Relaxed structures from a DFT study of the aqueous equilibrium [Co(C6H5N3)(H2O)5]²⁺ ⇌ [Co(C6H4N3)(H2O)5]⁺ + H⁺; ligand, in any protonation state: benzotriazole

They can include metastable forms and fragments. Learned potentials proposed many of the starting structures.

A dissolved species (6 C, 1 Co, 15 H, 3 N and 5 O atoms, charge +2, quartet), relaxed in B3LYP-D4 in a continuum of water:
30
pbc="F F F"
Co 0.399 -0.535 -1.601
C -0.943 1.593 1.904
C -1.138 1.723 3.288
C -0.687 0.665 4.063
C -0.067 -0.48 3.491
C 0.125 -0.604 2.125
C -0.325 0.464 1.326
N -0.303 0.673 -0.034
N -0.855 1.82 -0.307
N -1.241 2.382 0.829
H -1.616 2.602 3.721
H -0.812 0.708 5.148
H 0.265 -1.282 4.154
H 0.598 -1.482 1.684
O 1.066 -1.749 -3.228
O 2.148 -1.257 -0.624
O -1.343 0.068 -2.703
O 1.497 1.059 -2.472
O -0.665 -2.211 -0.834
H -1.728 0.892 -2.358
H 2.074 0.815 -3.214
H 0.943 -2.705 -3.112
H 2.96 -1.204 -1.155
H -0.109 -2.88 -0.401
H -1.697 3.295 0.81
H 2.37 -0.854 0.231
H -1.375 -2.018 -0.201
H 0.683 -1.543 -4.096
H -1.198 0.23 -3.649
H 0.974 1.815 -2.784

A dissolved species (6 C, 1 Co, 15 H, 3 N and 5 O atoms, charge +2, quartet), relaxed in B3LYP-D4 in a continuum of water:
30
pbc="F F F"
Co 0.402 -0.574 -1.62
C -1.048 1.579 1.831
C -1.247 1.734 3.212
C -0.736 0.724 4.014
C -0.055 -0.4 3.47
C 0.14 -0.551 2.107
C -0.37 0.47 1.281
N -0.361 0.644 -0.084
N -0.977 1.751 -0.385
N -1.391 2.32 0.737
H -1.772 2.597 3.623
H -0.861 0.79 5.097
H 0.321 -1.165 4.153
H 0.657 -1.413 1.688
O 1.118 -1.829 -3.193
O 2.148 -1.22 -0.582
O -1.318 0.003 -2.764
O 1.475 0.983 -2.597
O -0.65 -2.252 -0.848
H -1.151 0.148 -3.709
H 1.219 1.894 -2.382
H 0.926 -1.523 -4.095
H 2.949 -1.258 -1.13
H -0.094 -2.914 -0.404
H -1.898 3.205 0.696
H 2.397 -0.72 0.211
H -1.372 -2.063 -0.227
H 0.809 -2.749 -3.162
H -1.702 0.836 -2.44
H 2.44 0.952 -2.499

A dissolved species (6 C, 1 Co, 15 H, 3 N and 5 O atoms, charge +2, quartet), relaxed in B3LYP-D4 in a continuum of water:
30
pbc="F F F"
Co -0.737 0.121 1.6
C 0.905 -1.177 -2.174
C 1.557 -0.949 -3.396
C 1.907 0.367 -3.657
C 1.623 1.42 -2.743
C 0.979 1.191 -1.538
C 0.615 -0.141 -1.262
N -0.02 -0.721 -0.187
N -0.125 -2.003 -0.385
N 0.416 -2.294 -1.558
H 1.774 -1.76 -4.092
H 2.418 0.608 -4.592
H 1.926 2.436 -3.004
H 0.762 1.996 -0.836
O 1.11 1.131 1.902
O -2.626 -0.862 1.527
O 0.036 -1.608 2.606
O -1.433 0.954 3.439
O -1.536 1.894 0.73
H 0.425 -3.261 -1.883
H 1.085 2.087 1.736
H 1.872 0.801 1.399
H -2.704 -1.611 0.913
H -3.391 -0.292 1.344
H -0.521 -1.938 3.329
H 0.156 -2.366 2.009
H -0.838 1.603 3.847
H -1.638 0.315 4.141
H -1.564 1.935 -0.24
H -2.431 2.125 1.027

A dissolved species (6 C, 1 Co, 17 H, 3 N and 6 O atoms, charge +2, quartet), relaxed in B3LYP-D4 in a continuum of water:
33
pbc="F F F"
Co -0.821 -0.583 -1.206
C 1.995 0.17 2.008
C 2.486 0.934 3.079
C 1.788 2.099 3.361
C 0.647 2.497 2.61
C 0.164 1.742 1.554
C 0.861 0.554 1.261
N 0.667 -0.412 0.303
N 1.586 -1.324 0.415
N 2.385 -1 1.422
H 3.363 0.626 3.649
H 2.124 2.735 4.183
H 0.142 3.428 2.879
H -0.707 2.043 0.973
O -1.875 -0.826 -3.099
O -2.218 -0.685 0.678
O -1.465 -2.714 -0.883
O 0.426 1.012 -2.217
O 0.756 -1.958 -2.235
O -2.094 1.266 -1.134
H 3.17 -1.607 1.66
H -2.644 -0.245 -3.216
H -2.202 -1.725 -3.264
H -1.904 -1.35 1.311
H -2.221 0.147 1.176
H -1.191 -3.257 -1.639
H -2.423 -2.844 -0.802
H 1.374 0.803 -2.214
H 0.199 1.135 -3.152
H 1.417 -2.115 -1.535
H 1.234 -1.473 -2.926
H -1.974 1.842 -1.906
H -3.047 1.086 -1.097

A dissolved species (6 C, 1 Co, 15 H, 3 N and 5 O atoms, charge +2, quartet), relaxed in B3LYP-D4 in a continuum of water:
30
pbc="F F F"
Co 1.56 0.264 0.703
C -2.461 -0.973 -0.252
C -3.605 -0.982 -1.066
C -3.532 -0.215 -2.219
C -2.37 0.532 -2.557
C -1.243 0.538 -1.751
C -1.305 -0.232 -0.574
N -0.395 -0.454 0.434
N -0.91 -1.262 1.315
N -2.135 -1.581 0.927
H -4.493 -1.559 -0.803
H -4.392 -0.183 -2.892
H -2.371 1.114 -3.481
H -0.35 1.107 -2.01
O 3.568 0.933 0.992
O 2.076 -1.697 1.415
O 1.169 0.879 2.698
O 1.214 2.247 0.004
O 2.085 -0.308 -1.277
H -2.697 -2.212 1.5
H 4.1 1.012 0.183
H 4.106 0.403 1.602
H 2.704 -1.708 2.156
H 1.303 -2.197 1.728
H 1.869 1.401 3.122
H 0.951 0.172 3.327
H 0.293 2.49 -0.184
H 1.553 2.947 0.585
H 2.235 0.43 -1.89
H 1.471 -0.904 -1.736

A dissolved species (6 C, 1 Co, 15 H, 3 N and 5 O atoms, charge +2, quartet), relaxed in B3LYP-D4 in a continuum of water:
30
pbc="F F F"
Co 1.255 0.374 -1.135
C -1.698 0.373 2.009
C -2.714 -0.231 2.768
C -3.046 -1.528 2.409
C -2.398 -2.205 1.339
C -1.396 -1.607 0.592
C -1.051 -0.288 0.944
N -0.123 0.591 0.434
N -0.165 1.706 1.105
N -1.093 1.597 2.043
H -3.206 0.293 3.588
H -3.829 -2.051 2.963
H -2.703 -3.228 1.105
H -0.896 -2.125 -0.226
O -0.05 -0.63 -2.488
O 2.724 1.317 0.113
O 1.883 -1.523 -0.403
O 2.692 0.198 -2.71
O 0.738 2.255 -1.976
H 3.051 -0.695 -2.84
H 1.582 -2.28 -0.932
H 3.29 1.963 -0.34
H 1.174 2.472 -2.817
H -0.966 -0.769 -2.196
H -1.269 2.382 2.671
H 3.467 0.777 -2.632
H 1.647 -1.739 0.514
H 0.871 3.029 -1.405
H 2.348 1.795 0.871
H -0.117 -0.224 -3.367

A dissolved species (6 C, 1 Co, 15 H, 3 N and 5 O atoms, charge +2, quartet), relaxed in B3LYP-D4 in a continuum of water:
30
pbc="F F F"
Co -0.539 1.062 1.264
C 0.861 -2.23 -1.161
C 1.272 -2.807 -2.374
C 1.267 -1.965 -3.476
C 0.874 -0.602 -3.382
C 0.47 -0.035 -2.184
C 0.464 -0.88 -1.058
N 0.132 -0.661 0.259
N 0.304 -1.759 0.938
N 0.735 -2.701 0.114
H 1.575 -3.853 -2.439
H 1.578 -2.357 -4.447
H 0.896 0.013 -4.285
H 0.175 1.012 -2.111
O -1.695 1.888 -0.322
O 1.153 2.098 0.503
O -2.263 0.133 2.098
O -1.153 2.802 2.343
O 0.566 0.337 2.956
H 0.925 -3.637 0.473
H -2.548 2.258 -0.039
H -1.903 1.294 -1.061
H 2.019 1.738 0.752
H 1.201 3.051 0.683
H -3.114 0.428 1.737
H -2.292 -0.837 2.079
H -1.113 2.732 3.311
H -0.682 3.623 2.126
H 0.134 0.478 3.814
H 0.702 -0.625 2.889

A dissolved species with 12 outer waters (6 C, 1 Co, 39 H, 3 N and 17 O atoms, charge +2, quartet), relaxed in B3LYP-D4 in a continuum of water:
66
pbc="F F F"
Co 0.655 -1.088 -0.129
C -0.732 1.265 3.251
C -0.969 1.442 4.625
C -0.64 0.372 5.441
C -0.095 -0.834 4.918
C 0.139 -1.008 3.564
C -0.191 0.072 2.722
N -0.096 0.244 1.36
N -0.537 1.431 1.059
N -0.92 2.058 2.16
H -1.387 2.37 5.019
H -0.802 0.451 6.519
H 0.144 -1.644 5.611
H 0.555 -1.931 3.165
O 1.372 -2.422 -1.725
O 2.345 -1.599 1.024
O -1.019 -0.701 -1.451
O 1.79 0.539 -1.034
O -0.403 -2.667 0.728
H -0.808 -0.282 -2.324
H 1.312 1.394 -1.171
H 1.767 -1.877 -2.447
H 2.832 -2.374 0.658
H -0.446 -3.548 0.281
H -1.233 3.057 2.079
H 2.984 -0.852 1.097
H -1.33 -2.42 0.976
H 0.591 -2.857 -2.136
H -1.794 -0.222 -1.074
H 2.104 0.268 -1.929
O 2.161 -0.523 -3.508
H 2.804 -0.429 -4.226
H 1.284 -0.218 -3.852
O -1.472 4.707 1.732
H -2.291 4.896 1.251
H -0.745 4.956 1.115
O -3.202 0.422 -0.247
H -3.067 1.301 0.142
H -4.034 0.484 -0.743
O -0.847 2.884 -3.715
H -0.531 2.916 -2.775
H -1.788 3.112 -3.679
O -1.15 -3.225 -2.583
H -1.43 -3.201 -3.51
H -1.354 -2.338 -2.206
O -0.4 0.242 -3.931
H -0.605 1.216 -3.955
H -0.939 -0.164 -4.627
O -2.859 -1.774 1.453
H -3.051 -0.998 0.881
H -3.602 -2.38 1.314
O 3.23 -3.837 -0.281
H 2.614 -3.481 -0.961
H 4.105 -3.83 -0.698
O 0.691 5.221 0.024
H 1.523 5.32 0.515
H 0.631 6.017 -0.529
O 0.229 2.783 -1.24
H 0.498 3.653 -0.869
H -0.249 2.345 -0.496
O 3.684 0.785 0.954
H 4.596 0.828 0.632
H 3.119 0.862 0.151
O -0.558 -5.031 -0.621
H -0.891 -4.566 -1.42
H -1.289 -5.596 -0.327

A dissolved species (6 C, 1 Co, 14 H, 3 N and 5 O atoms, charge +1, quartet), relaxed in B3LYP-D4 in a continuum of water:
29
pbc="F F F"
Co -0.311 -1.16 -1.7
C 0.276 1.679 1.262
C 0.49 2.951 1.837
C 0.58 3.009 3.218
C 0.464 1.842 4.029
C 0.255 0.589 3.479
C 0.16 0.513 2.071
N -0.036 -0.54 1.231
N -0.037 -0.029 0.01
N 0.143 1.282 -0.034
H 0.578 3.845 1.217
H 0.745 3.973 3.706
H 0.544 1.948 5.114
H 0.166 -0.305 4.101
O 1.737 -1.745 -1.944
O -2.428 -0.837 -1.629
O -0.508 -2.777 -0.295
O -0.62 -2.231 -3.502
O -0.039 0.709 -2.736
H 2.307 -1.511 -1.193
H 2.183 -1.384 -2.727
H -2.779 -0.259 -2.326
H -2.754 -0.461 -0.795
H 0.177 -3.462 -0.358
H -0.338 -2.3 0.554
H -0.277 -3.139 -3.518
H -1.542 -2.296 -3.8
H 0.746 0.785 -3.302
H 0.117 1.311 -1.968

A dissolved species (6 C, 1 Co, 12 H, 3 N and 4 O atoms, charge +1, quartet), relaxed in B3LYP-D4 in a continuum of water:
26
pbc="F F F"
Co -1.452 -1 1.414
C 1.52 1.094 -0.427
C 2.67 1.909 -0.54
C 3.099 2.214 -1.819
C 2.418 1.731 -2.978
C 1.293 0.933 -2.885
C 0.84 0.613 -1.584
N -0.211 -0.131 -1.153
N -0.155 -0.092 0.17
N 0.854 0.621 0.657
H 3.191 2.278 0.346
H 3.983 2.841 -1.955
H 2.805 2.005 -3.963
H 0.773 0.565 -3.772
O -0.376 -0.174 3.017
O -1.375 -2.966 1.952
O -3.252 -0.119 1.793
O -2.315 -1.749 -0.467
H 0.374 0.26 2.546
H 0.017 -0.784 3.662
H -1.538 -3.622 1.254
H -0.614 -3.288 2.463
H -4.047 -0.417 1.321
H -3.515 0.027 2.718
H -1.756 -1.261 -1.117
H -3.231 -1.487 -0.654

A dissolved species (6 C, 1 Co, 14 H, 3 N and 5 O atoms, charge +1, quartet), relaxed in B3LYP-D4 in a continuum of water:
29
pbc="F F F"
Co 0.149 -0.816 1.912
C -0.243 1.332 -1.604
C -0.415 2.456 -2.444
C -0.431 2.224 -3.809
C -0.281 0.914 -4.351
C -0.111 -0.197 -3.541
C -0.093 0.024 -2.145
N 0.053 -0.83 -1.095
N -0.009 -0.075 -0.01
N -0.183 1.215 -0.249
H -0.53 3.46 -2.029
H -0.563 3.064 -4.496
H -0.302 0.79 -5.436
H 0.004 -1.2 -3.957
O 0.465 -2.699 0.888
O -1.958 -1.158 2.034
O 0.233 -1.553 3.893
O -0.109 1.237 2.523
O 2.288 -0.698 2.006
H -0.204 -3.379 1.065
H 0.317 -2.412 -0.047
H -2.432 -1.095 1.189
H -2.439 -0.578 2.646
H -0.179 -0.992 4.571
H 1.124 -1.751 4.226
H -0.147 1.673 1.637
H 0.632 1.649 2.996
H 2.633 0.073 2.486
H 2.73 -0.68 1.141

A dissolved species (6 C, 1 Co, 14 H, 3 N and 5 O atoms, charge +1, quartet), relaxed in B3LYP-D4 in a continuum of water:
29
pbc="F F F"
Co 0.093 2.071 -0.118
C -0.685 -1.947 0.556
C -1.336 -3.103 1.044
C -0.788 -4.326 0.701
C 0.382 -4.425 -0.109
C 1.031 -3.303 -0.594
C 0.483 -2.046 -0.252
N 0.866 -0.777 -0.56
N -0.016 0.015 0.029
N -0.958 -0.622 0.705
H -2.232 -3.028 1.664
H -1.258 -5.246 1.056
H 0.771 -5.418 -0.349
H 1.927 -3.379 -1.214
O -1.177 2.106 -1.837
O -1.63 2 1.2
O 0.296 4.172 -0.355
O 1.827 1.708 -1.346
O 1.238 2.365 1.664
H -0.741 2.317 -2.679
H -1.672 1.286 -1.999
H -2.446 2.365 0.823
H -1.767 1.022 1.243
H -0.086 4.545 -1.167
H -0.059 4.713 0.369
H 2.675 2.043 -1.013
H 1.876 0.724 -1.286
H 2.183 2.538 1.524
H 1.201 1.63 2.298

A dissolved species (6 C, 1 Co, 12 H, 3 N and 4 O atoms, charge +1, quartet), relaxed in B3LYP-D4 in a continuum of water:
26
pbc="F F F"
Co 0.993 1.275 0.791
C -0.817 -0.751 -0.741
C -0.433 -2.019 -0.261
C -1.093 -3.114 -0.799
C -2.109 -2.968 -1.786
C -2.49 -1.723 -2.261
C -1.826 -0.6 -1.723
N -1.959 0.742 -1.975
N -1.1 1.364 -1.208
N -0.392 0.51 -0.45
H 0.346 -2.13 0.496
H -0.83 -4.119 -0.46
H -2.596 -3.866 -2.175
H -3.268 -1.61 -3.019
O 0.189 0.792 2.627
O 0.646 3.126 -0.109
O 2.579 0.042 0.295
O 2.441 2.364 1.978
H -0.777 0.696 2.676
H 0.455 1.296 3.414
H -0.154 2.94 -0.661
H 0.449 3.898 0.446
H 2.354 -0.864 0.023
H 3.33 -0.031 0.907
H 3.03 2.937 1.462
H 3.032 1.811 2.514

A dissolved species (6 C, 1 Co, 14 H, 3 N and 5 O atoms, charge +1, quartet), relaxed in B3LYP-D4 in a continuum of water:
29
pbc="F F F"
Co -0.839 1.496 0.476
C 0.384 -2.505 -0.727
C 1.279 -3.411 -1.322
C 2.447 -2.861 -1.828
C 2.722 -1.468 -1.753
C 1.838 -0.577 -1.165
C 0.649 -1.122 -0.642
N -0.424 -0.544 -0.007
N -1.298 -1.462 0.283
N -0.838 -2.636 -0.135
H 1.062 -4.478 -1.38
H 3.181 -3.516 -2.303
H 3.658 -1.095 -2.174
H 2.045 0.491 -1.111
O -0.862 0.865 2.573
O 1.222 2.078 0.957
O -1.489 3.443 1.295
O -2.956 0.866 0.392
O -0.74 2.209 -1.33
H -0.85 3.874 1.886
H -2.967 -0.102 0.51
H -1.115 1.599 -1.981
H -0.952 1.579 3.225
H 1.271 2.809 1.595
H -1.396 -3.478 0.011
H 1.676 2.41 0.166
H -1.639 4.085 0.582
H -3.504 1.22 1.11
H -1.563 0.23 2.793

A dissolved species (6 C, 1 Co, 14 H, 3 N and 5 O atoms, charge +1, quartet), relaxed in B3LYP-D4 in a continuum of water:
29
pbc="F F F"
Co 0.981 -1.313 -1.293
C -0.698 0.779 1.879
C -0.991 1.142 3.212
C -1.867 2.199 3.398
C -2.45 2.894 2.298
C -2.172 2.55 0.987
C -1.28 1.473 0.781
N -0.808 0.893 -0.356
N -0.001 -0.076 0.045
N 0.105 -0.191 1.36
H -0.544 0.611 4.055
H -2.123 2.514 4.413
H -3.135 3.72 2.505
H -2.619 3.083 0.145
O 1.896 -2.626 -2.673
O 2.812 -0.194 -1.359
O 0.042 -0.09 -2.8
O -0.681 -2.666 -1.325
O 1.726 -2.243 0.497
H -1.176 -2.697 -2.16
H 1.319 -1.663 1.187
H 2.945 0.327 -2.168
H 0.634 0.445 -3.353
H 1.449 -2.727 -3.529
H 2.685 -2.181 0.627
H 2.917 0.438 -0.629
H 2.825 -2.438 -2.885
H -1.348 -2.51 -0.637
H -0.444 0.548 -2.221

A dissolved species (6 C, 1 Co, 12 H, 3 N and 4 O atoms, charge +1, quartet), relaxed in B3LYP-D4 in a continuum of water:
26
pbc="F F F"
Co 1.87 1.007 0.659
C -1.656 -0.385 -0.912
C -2.811 -0.459 -1.726
C -3.641 -1.549 -1.538
C -3.353 -2.558 -0.569
C -2.229 -2.501 0.234
C -1.369 -1.393 0.055
N -0.207 -1.045 0.666
N 0.165 0.095 0.097
N -0.658 0.532 -0.846
H -3.031 0.312 -2.467
H -4.545 -1.649 -2.144
H -4.047 -3.397 -0.466
H -2.01 -3.273 0.975
O 1.343 2.401 -0.96
O 1.892 2.617 1.909
O 2.109 -0.498 2.105
O 3.577 0.691 -0.417
H 0.463 2.035 -1.218
H 1.179 3.318 -0.689
H 2.065 3.503 1.551
H 2.384 2.552 2.745
H 2.918 -1.034 2.08
H 1.362 -1.103 1.88
H 4.383 0.406 0.046
H 3.846 1.376 -1.052

A dissolved species (6 C, 1 Co, 14 H, 3 N and 5 O atoms, charge +1, quartet), relaxed in B3LYP-D4 in a continuum of water:
29
pbc="F F F"
Co -1.864 0.609 -0.684
C 1.486 -1.183 0.983
C 2.268 -2.134 1.677
C 3.626 -1.88 1.773
C 4.216 -0.715 1.2
C 3.463 0.224 0.517
C 2.075 -0.021 0.41
N 1.075 0.685 -0.184
N -0.03 -0.014 0.026
N 0.153 -1.131 0.712
H 1.817 -3.026 2.116
H 4.269 -2.588 2.302
H 5.294 -0.567 1.307
H 3.916 1.116 0.078
O -0.775 2.288 -1.486
O -2.456 1.662 1.081
O -2.576 -1.167 0.339
O -1.617 -0.484 -2.504
O -3.692 1.333 -1.485
H 0.129 2.083 -1.142
H -1.006 3.164 -1.139
H -1.981 1.402 1.888
H -2.373 2.628 1.032
H -2.975 -1.837 -0.239
H -1.713 -1.547 0.636
H -1.472 0.054 -3.3
H -0.897 -1.135 -2.496
H -4.495 1.072 -1.006
H -3.863 1.112 -2.415

A dissolved species with 12 outer waters (6 C, 1 Co, 38 H, 3 N and 17 O atoms, charge +1, quartet), relaxed in B3LYP-D4 in a continuum of water:
65
pbc="F F F"
Co -0.215 -0.26 -0.118
C 0.869 2.762 2.554
C 1.175 4.088 2.93
C 1.563 4.292 4.243
C 1.65 3.218 5.177
C 1.351 1.914 4.821
C 0.955 1.694 3.484
N 0.606 0.558 2.817
N 0.322 0.927 1.573
N 0.468 2.225 1.369
H 1.108 4.91 2.214
H 1.81 5.302 4.581
H 1.961 3.439 6.201
H 1.418 1.091 5.536
O 1.727 -1.198 -0.316
O -2.157 0.693 -0.027
O -0.914 -1.864 0.981
O -0.605 -1.243 -1.974
O 0.476 1.498 -1.222
H 2.191 -1.249 0.56
H 2.285 -0.672 -0.939
H -2.567 0.945 -0.901
H -2.124 1.511 0.494
H -1.03 -2.774 0.621
H -0.908 -1.91 1.969
H -0.204 -2.139 -1.974
H -1.545 -1.35 -2.302
H 1.389 1.308 -1.557
H 0.564 2.123 -0.459
O 0.771 -0.143 -4.157
H 0.287 -0.596 -3.429
H 0.302 0.713 -4.213
O -3.828 -3.056 -0.737
H -3.914 -2.385 -0.02
H -2.974 -3.505 -0.568
O 2.688 -1.32 2.213
H 2.554 -2.206 2.583
H 1.963 -0.774 2.592
O -3.094 -1.486 -2.862
H -3.353 -0.552 -2.712
H -3.469 -2.012 -2.112
O 2.715 0.42 -2.265
H 2.198 0.207 -3.078
H 3.58 0.798 -2.549
O 0.954 -3.503 -1.573
H 1.555 -3.833 -2.257
H 1.437 -2.794 -1.085
O -0.745 -1.693 3.675
H -0.133 -2.342 4.053
H -0.191 -0.888 3.49
O -1.297 -4.272 -0.248
H -1.201 -5.085 0.271
H -0.474 -4.189 -0.783
O 5.161 1.487 -2.943
H 5.1 2.254 -3.534
H 5.732 0.861 -3.417
O -0.882 2.132 -3.5
H -0.384 2.043 -2.649
H -0.786 3.059 -3.766
O -4.026 -1.03 1.153
H -4.883 -0.58 1.108
H -3.381 -0.391 0.773
O -3.213 1.261 -2.419
H -2.451 1.663 -2.91
H -3.94 1.9 -2.466
